Relaxed surfaces of Cu3O4 (Fm-3m)

Miller indices refer to the conventional cell with roughly a = 9.0 Å. A slab's termination, or an adsorbate's site, needn't be the most stable one. Unless it was free, the lattice is the bulk crystal's, which may come from another functional.

A (110) slab (24 Cu and 32 O atoms, net moment 6.3 μB), relaxed in r2SCAN with the first 22 atoms held:
56
Lattice="6.279 0 0 0 8.8799 0 0 0 26.698" pbc="T T F"
O 0 1.272 11.55
O 0 7.608 11.55
Cu 1.57 2.22 11.779
Cu 4.709 2.22 11.779
Cu 1.57 6.66 11.779
Cu 4.709 6.66 11.779
O 3.14 3.168 12.009
O 3.14 5.712 12.009
Cu 3.14 0 13.349
O 1.799 1.272 13.349
O 4.48 1.272 13.349
Cu 3.14 4.44 13.349
O 1.799 7.608 13.349
O 4.48 7.608 13.349
O 3.14 3.168 14.689
O 3.14 5.712 14.689
Cu 1.57 2.22 14.919
Cu 4.709 2.22 14.919
Cu 1.57 6.66 14.919
Cu 4.709 6.66 14.919
O 0 1.272 15.148
O 0 7.608 15.148
O 3.798 0.001 8.263
O 3.137 2.915 8.348
O 3.142 5.964 8.348
O 2.481 8.879 8.263
O 6.277 1.207 8.809
Cu 1.628 1.998 8.757
Cu 4.646 1.996 8.757
Cu 1.633 6.884 8.757
Cu 4.651 6.882 8.757
O 0.002 7.673 8.809
Cu 3.14 4.44 9.659
Cu 0 0 10.19
O 1.376 3.201 10.21
O 4.901 3.202 10.207
Cu 0 4.44 10.234
O 1.378 5.678 10.207
O 4.903 5.679 10.21
O 4.884 3.35 16.347
O 1.395 5.53 16.347
Cu 0 0 16.465
Cu 0 4.44 16.563
O 1.327 3.005 16.708
O 4.952 5.875 16.708
Cu 4.314 2.355 17.689
Cu 1.965 6.525 17.689
O 5.848 1.257 17.774
O 0.431 7.623 17.774
Cu 1.299 1.726 18.114
Cu 4.98 7.154 18.114
O 3.047 1.841 18.838
O 3.232 7.039 18.838
Cu 3.14 0 19.142
O 1.39 0.299 19.246
O 4.889 8.58 19.246

A (110) slab (24 Cu and 32 O atoms, net moment 6.7 μB), relaxed in r2SCAN:
56
Lattice="6.279 0 0 0 8.8799 0 0 0 27.157" pbc="T T F"
O 0 2.278 6.733
Cu 1.562 2.444 7.463
Cu 4.717 2.444 7.463
O 3.14 3.339 7.554
O 1.778 1.286 8.882
O 4.501 1.286 8.882
Cu 3.14 0.041 8.953
O 1.851 7.69 8.959
O 4.428 7.69 8.959
Cu 3.14 4.323 9.084
O 3.14 5.812 10.075
O 3.14 3.006 10.383
Cu 1.575 6.678 10.411
Cu 4.704 6.678 10.411
Cu 1.558 2.104 10.531
Cu 4.721 2.104 10.531
O 0 7.572 10.641
O 0 1.18 10.727
O 1.339 5.587 11.887
O 4.94 5.587 11.887
Cu 0 4.321 11.996
Cu 0 8.77 12.041
O 1.319 3.035 12.111
O 4.96 3.035 12.111
O 0 7.431 13.297
O 0 1.103 13.433
Cu 1.585 6.505 13.484
Cu 4.694 6.505 13.484
Cu 1.554 2.065 13.673
Cu 4.725 2.065 13.673
O 3.14 5.542 13.724
O 3.14 2.992 13.86
O 1.821 7.475 15.046
O 4.458 7.475 15.046
Cu 3.14 4.33 15.116
Cu 3.14 8.761 15.161
O 1.8 1.147 15.27
O 4.479 1.147 15.27
O 3.14 5.62 16.43
O 3.14 3.132 16.516
Cu 1.582 6.544 16.626
Cu 4.697 6.544 16.626
Cu 1.565 2.238 16.746
Cu 4.714 2.238 16.746
O 0 7.446 16.774
O 0 1.372 17.082
Cu 0 8.763 18.073
O 1.288 3.25 18.198
O 4.991 3.25 18.198
Cu 0 4.481 18.204
O 1.361 5.726 18.275
O 4.918 5.726 18.275
O 0 7.779 19.603
Cu 1.577 6.884 19.694
Cu 4.702 6.884 19.694
O 3.14 6.718 20.424

A (210) slab (36 Cu and 48 O atoms, net moment 5.4 μB), relaxed in r2SCAN with the first 30 atoms held:
84
Lattice="8.8799 0 0 -4.4399 9.928 0 0 0 26.0536" pbc="T T F"
Cu 2.22 0.993 11.041
Cu 6.66 0.993 11.041
O -3.168 9.359 11.32
O 3.168 9.359 11.32
O -1.272 4.25 11.61
O 1.272 4.25 11.61
Cu 0 2.978 12.034
Cu 4.44 2.978 12.034
Cu -2.22 7.942 12.034
Cu 2.22 7.942 12.034
O 1.272 1.707 12.458
O 7.608 1.707 12.458
O -1.272 6.526 12.748
O 1.272 6.526 12.748
Cu -2.22 4.964 13.027
Cu 2.22 4.964 13.027
O 3.168 3.402 13.306
O 5.712 3.402 13.306
O -3.168 8.221 13.596
O 3.168 8.221 13.596
Cu 2.22 1.986 14.02
Cu 6.66 1.986 14.02
Cu 0 6.95 14.02
Cu 4.44 6.95 14.02
O 3.168 5.678 14.443
O 5.712 5.678 14.443
O 1.272 0.569 14.734
O 7.608 0.569 14.734
Cu -2.22 8.935 15.012
Cu 2.22 8.935 15.012
O 3.174 1.28 7.252
O 5.707 1.281 7.252
O 3.224 6.242 7.723
O 5.656 6.242 7.723
Cu 4.44 2.329 7.994
Cu 2.36 0.019 8.134
Cu 6.52 0.02 8.135
Cu 4.44 5.011 8.145
O 3.203 3.69 8.416
O 5.677 3.69 8.417
O -3.16 8.601 8.688
O 3.16 8.601 8.688
Cu -2.327 6.983 9.066
Cu 2.328 6.983 9.066
O -1.424 5.445 9.439
O 1.424 5.445 9.439
O 3.224 0.289 9.723
O 5.656 0.289 9.723
Cu 2.318 3.962 10.026
Cu 6.562 3.962 10.026
Cu 4.44 8.98 9.992
Cu 0 8.937 10.117
O -1.261 7.63 10.461
O 1.261 7.63 10.462
O 3.178 2.533 10.76
O 5.702 2.533 10.76
Cu 0 5.837 10.801
Cu 4.44 4.091 15.252
O -1.262 7.395 15.293
O 1.262 7.395 15.293
O 3.179 2.298 15.592
O 5.7 2.298 15.592
Cu 4.44 0.991 15.937
Cu -2.122 5.966 16.027
Cu 2.122 5.966 16.027
Cu 0 0.948 16.061
O -1.216 9.639 16.331
O 1.216 9.639 16.331
O 3.016 4.483 16.614
O 5.864 4.483 16.614
Cu 2.112 2.945 16.988
Cu 6.767 2.945 16.988
O 1.28 1.327 17.366
O 7.6 1.327 17.366
O -1.237 6.238 17.637
O 1.237 6.238 17.637
Cu 0 4.917 17.908
Cu -2.08 9.909 17.919
Cu 2.08 9.908 17.919
Cu 0 7.599 18.059
O -1.216 3.686 18.331
O 1.216 3.686 18.331
O -1.266 8.648 18.802
O 1.267 8.647 18.801

A (111) slab (12 Cu and 16 O atoms, net moment 2 μB), relaxed in r2SCAN with the first 14 atoms held:
28
Lattice="6.279 0 0 -3.1395 5.4378 0 0 0 22.9245" pbc="T T F"
O -1.34 2.851 9.259
O 1.34 2.851 9.259
O 0 5.173 9.259
Cu 0 1.813 9.993
Cu -1.57 4.531 9.993
Cu 1.57 4.531 9.993
O 1.34 0.774 10.728
O 4.939 0.774 10.728
O 3.14 3.89 10.728
O 3.14 1.813 12.197
Cu 1.57 0.906 12.557
Cu 4.709 0.906 12.557
Cu 3.14 3.625 12.557
O 0 0 12.916
O 0 3.625 6.884
O 3.14 1.813 7.112
Cu -1.549 2.731 7.4
Cu 1.549 2.731 7.4
Cu 0 5.414 7.4
O 1.785 1.031 14.399
O 4.494 1.031 14.399
O 3.14 3.376 14.399
Cu -1.555 2.727 15.051
Cu 1.555 2.727 15.051
Cu 0 5.421 15.051
O 0 2.226 15.796
O -1.212 4.325 15.796
O 1.212 4.325 15.796
